Orthorhombic TaPd3Rh5 from first principles

This crystal was derived from MoPd8 (I4/mmm; itself a constructed crystal) by replacing 62.5% of the Pd by Rh in an ordered pattern, then replacing Mo by Ta.

Method
r2SCAN: meta-GGA DFT, gave the structure
HSE06: hybrid DFT, relaxed for itself
SevenNet-l3i5: machine-learned potential, relaxed for itself
HSEsol: hybrid DFT, at the r2SCAN geometry

Computing times, on virtual CPUs of a shared AMD EPYC server
Method | k-points | One run
r2SCAN | 9×9×9 | 3.9 min on 1 CPU
r2SCAN+rVV10 | 9×9×9 | 2.1 min on 1 CPU
HSEsol | 9×9×9 | 91 s on 16 CPUs
HSE06 | 9×9×9 | 87 s on 16 CPUs
SevenNet-l3i5 | n/a | under 1 s on 1 CPU
One run is the wall time to compute the 9-atom cell from scratch, at fixed geometry with those k-points, plus any analysis of its bands, orbitals and charges, which differs between methods.

HSE06 tends to make a metal's bands too wide and its moments too large, so a GGA is often nearer to measurement. HSEsol tends to make a metal's bands too wide and its moments too large, so a GGA is often nearer to measurement. HSEsol is HSE06's screened hybrid on PBEsol in place of PBE. The density of states is a broadened average over interpolated bands, and can be 20% or more from the value at the Fermi level itself.

Structure
data_TaPd3Rh5
_symmetry_space_group_name_H-M 'Imm2'
_symmetry_Int_Tables_number 44
_cell_length_a 3.851
_cell_length_b 8.214
_cell_length_c 8.202
_cell_angle_alpha 90
_cell_angle_beta 90
_cell_angle_gamma 90
loop_
_atom_site_label
_atom_site_fract_x
_atom_site_fract_y
_atom_site_fract_z
Ta1 0 0 0.003
Rh1 0 0.336 0.6628
Pd1 0 0.3349 0.3343
Rh2 0 0 0.6637
Pd2 0 0 0.3319
Rh3 0 0.3314 0.0036

Stability
At 0 K, SevenNet-l3i5 finds no imaginary vibration in a supercell of 72 atoms.

Properties
Property | Method and value
Formation energy (eV/atom) | r2SCAN gives −0.234, HSE06 gives −0.307, SevenNet-l3i5 gives −0.245
Volume per atom (Å³) | r2SCAN gives 14.41, HSE06 gives 14.25, SevenNet-l3i5 gives 15.05
Bulk modulus (GPa) | SevenNet-l3i5 gives 225
Density of states at E_F (states/eV per atom) | r2SCAN gives 1.01, HSE06 gives 0.72, HSEsol gives 0.73

It has no band gap in r2SCAN, and the states at the Fermi level are mainly Rh d and Pd d. It has none in HSEsol or HSE06 either.